Relaxed surfaces of Au6LiSn9 (P3m1)

Miller indices refer to the conventional cell with roughly a = 4.6 Å, c = 21.1 Å. A slab's termination, or an adsorbate's site, needn't be the most stable one. Unless it was free, the lattice is the bulk crystal's, which may come from another functional.

A (0001) slab (6 Au, 1 Li and 9 Sn atoms), relaxed in r2SCAN with the first 8 atoms held:
16
Lattice="4.5567 0 0 -2.2783 3.9462 0 0 0 33.632" pbc="T T F"
Sn 0 0 11.952
Sn 2.278 1.315 13.97
Au 0 0 14.726
Li 0 2.631 15.715
Sn 0 0 17.431
Au 0 2.631 18.439
Sn 2.278 1.315 19.719
Au 0 2.631 21.307
Sn 0 0 7.115
Au 2.278 1.315 8.192
Sn 0 2.631 9.386
Au 2.278 1.315 11.101
Sn 0 0 22.173
Sn 0 2.631 24.221
Au 0 0 25.118
Sn 2.278 1.315 26.358

A (0001) slab (6 Au, 1 Li and 9 Sn atoms), relaxed in r2SCAN with the first 8 atoms held:
16
Lattice="4.5567 0 0 -2.2783 3.9462 0 0 0 33.6287" pbc="T T F"
Au 2.278 1.315 12.367
Sn 0 2.631 13.756
Au 2.278 1.315 15.228
Sn 0 0 16.13
Sn 2.278 1.315 18.149
Au 0 0 18.904
Li 0 2.631 19.893
Sn 0 0 21.609
Sn 0 2.631 7.241
Au 0 0 8.483
Sn 2.278 1.315 9.391
Sn 0 0 11.439
Au 0 2.631 22.576
Sn 2.278 1.315 24.075
Au 0 2.631 25.502
Sn 0 0 26.44

A (10-10) slab (18 Au, 3 Li and 27 Sn atoms), relaxed in r2SCAN with the first 16 atoms held:
48
Lattice="4.5567 0 0 0 21.2051 0 0 0 27.434" pbc="T T F"
Sn 2.278 4.959 12.402
Sn 2.278 11.733 12.402
Au 2.278 14.634 12.402
Au 2.278 17.496 12.402
Sn 2.278 20.416 12.402
Sn 0 2.672 13.717
Sn 0 7.551 13.717
Au 0 10.547 13.717
Sn 0 13.586 13.717
Sn 0 18.398 13.717
Au 0 21.172 13.717
Li 2.278 0.955 15.032
Au 2.278 3.68 15.032
Au 2.278 6.547 15.032
Sn 2.278 9.408 15.032
Sn 2.278 16.024 15.032
Sn 2.278 15.914 7.478
Sn 0 11.596 8.274
Sn 0 20.182 8.357
Au 0 17.329 8.572
Au 0 14.446 8.665
Sn 2.278 7.546 9.747
Sn 2.278 18.366 9.728
Au 2.278 10.544 9.768
Sn 2.278 13.425 9.772
Au 2.278 21.149 9.757
Sn 2.278 2.681 9.947
Li 0 0.907 11.042
Sn 0 9.444 10.999
Au 0 3.68 11.149
Au 0 6.579 11.143
Sn 0 16.018 11.188
Sn 0 5.089 16.145
Au 0 14.527 16.317
Au 0 17.38 16.308
Sn 0 11.674 16.424
Sn 0 20.212 16.356
Au 2.278 21.125 17.56
Sn 2.278 2.658 17.678
Sn 2.278 7.746 17.664
Au 2.278 10.638 17.676
Sn 2.278 13.586 17.718
Sn 2.278 18.305 17.738
Au 0 3.855 18.642
Li 0 1.069 18.669
Au 0 6.723 18.713
Sn 0 9.576 19.142
Sn 2.278 5.123 19.825

A (01-11) slab (36 Au, 6 Li and 54 Sn atoms), relaxed in r2SCAN with the first 34 atoms held:
96
Lattice="9.1134 0 0 -2.2783 21.5692 0 0 0 25.9188" pbc="T T F"
Au 2.278 11.091 11.02
Au 6.835 11.091 11.02
Sn 0 16.716 11.311
Sn 4.557 16.716 11.311
Sn 2.278 8.146 11.568
Sn 6.835 8.146 11.568
Sn 2.278 21.275 11.8
Sn 6.835 21.275 11.8
Au 2.278 18.404 12.335
Au 6.835 18.404 12.335
Sn 2.278 3.349 12.46
Sn 6.835 3.349 12.46
Sn 0 10.211 12.521
Sn 4.557 10.211 12.521
Au 2.278 15.591 12.858
Au 6.835 15.591 12.858
Au 2.278 0.689 12.955
Au 6.835 0.689 12.955
Au 0 7.399 13.045
Au 4.557 7.399 13.045
Sn 2.278 12.738 13.389
Sn 6.835 12.738 13.389
Sn 0 19.531 13.463
Sn 4.557 19.531 13.463
Au 0 4.58 13.569
Au 4.557 4.58 13.569
Li 0 1.902 14.068
Li 4.557 1.902 14.068
Sn 0 14.8 14.343
Sn 4.557 14.8 14.343
Sn 2.278 6.079 14.628
Sn 6.835 6.079 14.628
Au 0 11.813 14.899
Au 4.557 11.813 14.899
Sn 2.28 15.911 7.702
Sn 6.842 15.917 7.693
Sn 0.004 6.846 7.834
Sn 4.554 7.043 7.816
Sn 4.557 20.245 7.822
Sn 0.007 20.256 7.823
Au 0.002 9.54 8.085
Au 0.009 17.528 8.499
Au 4.558 17.503 8.499
Sn 4.561 2.522 8.735
Sn 2.642 9.311 8.667
Sn 6.475 9.31 8.671
Sn 0.001 2.51 8.771
Au -0.001 14.744 9.134
Au 4.558 14.706 9.099
Au 2.284 21.401 9.051
Au 6.836 21.39 9.053
Sn 4.555 11.864 9.227
Au 2.29 6.468 9.359
Au 6.826 6.471 9.357
Sn -0.002 11.937 9.401
Sn 2.288 18.694 9.534
Sn 6.835 18.686 9.533
Au 2.285 3.649 9.728
Au 6.836 3.655 9.731
Li 2.284 0.972 10.155
Li 6.835 0.977 10.158
Sn 2.293 13.95 10.471
Sn 6.82 13.958 10.47
Sn 0.005 5.286 10.744
Sn 4.558 5.258 10.73
Sn 2.279 17.647 15.288
Sn 6.835 17.634 15.262
Sn 0.023 8.942 15.439
Sn 4.543 8.948 15.436
Sn 2.276 0.384 15.719
Sn 6.831 0.392 15.719
Au 0.005 19.236 16.229
Au 4.546 19.246 16.228
Sn 0 4.102 16.411
Sn 4.552 4.099 16.412
Sn 6.839 10.968 16.483
Au 0.006 16.442 16.593
Au 4.556 16.452 16.596
Sn 2.279 11.051 16.661
Au -0.001 1.42 16.78
Au 4.552 1.415 16.786
Au 2.283 8.226 16.808
Au 6.84 8.186 16.76
Sn 4.206 13.592 17.244
Au 2.276 5.398 17.303
Au 6.833 5.377 17.306
Sn 0.354 13.585 17.251
Sn 2.273 20.297 17.517
Sn 6.832 20.298 17.489
Li 2.276 2.706 17.737
Li 6.832 2.699 17.739
Au 6.835 13.321 17.84
Sn 2.282 15.821 18.117
Sn 6.836 16.002 18.113
Sn -0.008 6.845 18.178
Sn 4.558 6.845 18.163

A (10-11) slab (18 Au, 3 Li and 27 Sn atoms), relaxed in r2SCAN with the first 18 atoms held:
48
Lattice="4.5567 0 0 2.2783 21.5692 0 0 0 25.5391" pbc="T T F"
Sn 4.557 4.394 10.64
Au 4.557 20.814 11.02
Sn 2.278 15.513 11.371
Sn 2.278 1.905 11.515
Sn 4.557 11.053 11.879
Sn 2.278 6.702 12.407
Au 4.557 13.906 12.41
Li 2.278 21.546 12.494
Au 4.557 16.719 12.934
Au 4.557 2.655 12.992
Au 2.278 9.647 12.955
Au 4.557 5.474 13.517
Sn 2.278 12.634 13.511
Sn 4.557 19.59 13.468
Sn 4.557 8.286 14.04
Sn 2.278 17.365 14.392
Sn 2.278 3.672 14.519
Au 2.278 20.092 14.899
Au 4.557 0.438 7.525
Sn 4.555 3.103 7.706
Sn 4.561 16.094 7.74
Sn 2.282 11.696 7.784
Sn 4.558 7.515 8.481
Au 2.284 14.431 8.64
Li 2.278 0.857 8.734
Au 4.56 10.414 9.066
Au 2.283 17.293 9.064
Au 2.278 3.526 9.219
Sn 2.279 20.141 9.464
Sn 4.562 13.247 9.59
Au 2.28 6.347 9.681
Sn 2.281 9.129 10.1
Sn 4.561 18.055 10.441
Sn 4.553 1.168 15.448
Sn 4.557 14.43 15.461
Sn 2.278 10.112 15.843
Sn 4.554 6.079 16.326
Au 2.279 12.846 16.311
Li 4.556 20.812 16.432
Au 2.278 15.689 16.6
Au 2.274 2.04 16.751
Au 4.556 8.879 16.896
Au 2.276 4.901 17.236
Sn 2.28 18.493 17.277
Sn 4.559 11.72 17.579
Sn 4.553 3.146 18.067
Sn 4.557 16.639 18.083
Sn 2.277 7.604 18.159
